Relaxed structures: W2NiAl3

In W2NiAl3, a fraction x of the W atoms was replaced by Nb. Every composition used one cell of 12 atoms with 4 of these sites, and the atoms and the lattice relaxed.

W2NiAl3 (R-3m), relaxed in AM05 (VASP):
{"group": "R-3m", "cell": {"a": 4.979, "c": 11.323}, "sites": [["Al", "9d", 0, 0.5, 0.5], ["Ni", "3a", 0, 0, 0], ["W", "6c", 0, 0, 0.379]]}

W2NiAl3 (R-3m), relaxed in MS1 (VASP):
{"group": "R-3m", "cell": {"a": 4.992, "c": 11.319}, "sites": [["Al", "9d", 0, 0.5, 0.5], ["Ni", "3a", 0, 0, 0], ["W", "6c", 0, 0, 0.3791]]}

W2NiAl3 (R-3m), relaxed in optB88-vdW (SIESTA):
{"group": "R-3m", "cell": {"a": 5.051, "c": 11.446}, "sites": [["Al", "9d", 0, 0.5, 0.5], ["Ni", "3a", 0, 0, 0], ["W", "6c", 0, 0, 0.3795]]}

NbW3Ni2Al6 (R3m), relaxed in PBEsol (our DFT code):
{"group": "R3m", "cell": {"a": 5.013, "c": 22.817}, "sites": [["Al", "9b", 0.0009, 0.5005, 0.2504], ["Al", "9b", 0.1668, 0.3336, 0.0828], ["Nb", "3a", 0, 0, 0.8107], ["Ni", "3a", 0, 0, 0.4999], ["Ni", "3a", 0, 0, 0.9998], ["W", "3a", 0, 0, 0.1917], ["W", "3a", 0, 0, 0.3096], ["W", "3a", 0, 0, 0.6887]]}

NbWNiAl3 (R3m), relaxed in r2SCAN (our DFT code):
{"group": "R3m", "cell": {"a": 5.052, "c": 11.542}, "sites": [["Al", "9b", 0.1671, 0.3342, 0.8331], ["Nb", "3a", 0, 0, 0.621], ["Ni", "3a", 0, 0, 0.9993], ["W", "3a", 0, 0, 0.3804]]}

NbWNiAl3 (R3m), relaxed in PBEsol (our DFT code):
{"group": "R3m", "cell": {"a": 5.039, "c": 11.496}, "sites": [["Al", "9b", 0.1671, 0.3342, 0.8331], ["Nb", "3a", 0, 0, 0.6209], ["Ni", "3a", 0, 0, 0.9993], ["W", "3a", 0, 0, 0.3804]]}

NbWNiAl3 (R3m), relaxed in AM05 (VASP):
{"group": "R3m", "cell": {"a": 5.035, "c": 11.494}, "sites": [["Al", "9b", 0.1671, 0.3341, 0.8331], ["Nb", "3a", 0, 0, 0.6209], ["Ni", "3a", 0, 0, 0.9993], ["W", "3a", 0, 0, 0.3803]]}

NbWNiAl3 (R3m), relaxed in MS1 (VASP):
{"group": "R3m", "cell": {"a": 5.054, "c": 11.503}, "sites": [["Al", "9b", 0.1671, 0.3342, 0.8331], ["Nb", "3a", 0, 0, 0.6208], ["Ni", "3a", 0, 0, 0.9993], ["W", "3a", 0, 0, 0.3806]]}

NbWNiAl3 (R3m), relaxed in HSE06 (our DFT code):
{"group": "R3m", "cell": {"a": 5.049, "c": 11.496}, "sites": [["Al", "9b", 0.1672, 0.3344, 0.8331], ["Nb", "3a", 0, 0, 0.6206], ["Ni", "3a", 0, 0, 0.9991], ["W", "3a", 0, 0, 0.381]]}

NbWNiAl3 (R3m), relaxed in optB88-vdW (SIESTA):
{"group": "R3m", "cell": {"a": 5.106, "c": 11.609}, "sites": [["Al", "9b", 0.1671, 0.3342, 0.8331], ["Nb", "3a", 0, 0, 0.6206], ["Ni", "3a", 0, 0, 0.9992], ["W", "3a", 0, 0, 0.3808]]}

Nb3WNi2Al6 (R3m), relaxed in PBEsol (our DFT code):
{"group": "R3m", "cell": {"a": 5.068, "c": 23.207}, "sites": [["Al", "9b", 0.0001, 0.5, 0.7505], ["Al", "9b", 0.1672, 0.3344, 0.5828], ["Nb", "3a", 0, 0, 0.1882], ["Nb", "3a", 0, 0, 0.3106], ["Nb", "3a", 0, 0, 0.6912], ["Ni", "3a", 0, 0, 0.0003], ["Ni", "3a", 0, 0, 0.5], ["W", "3a", 0, 0, 0.8096]]}
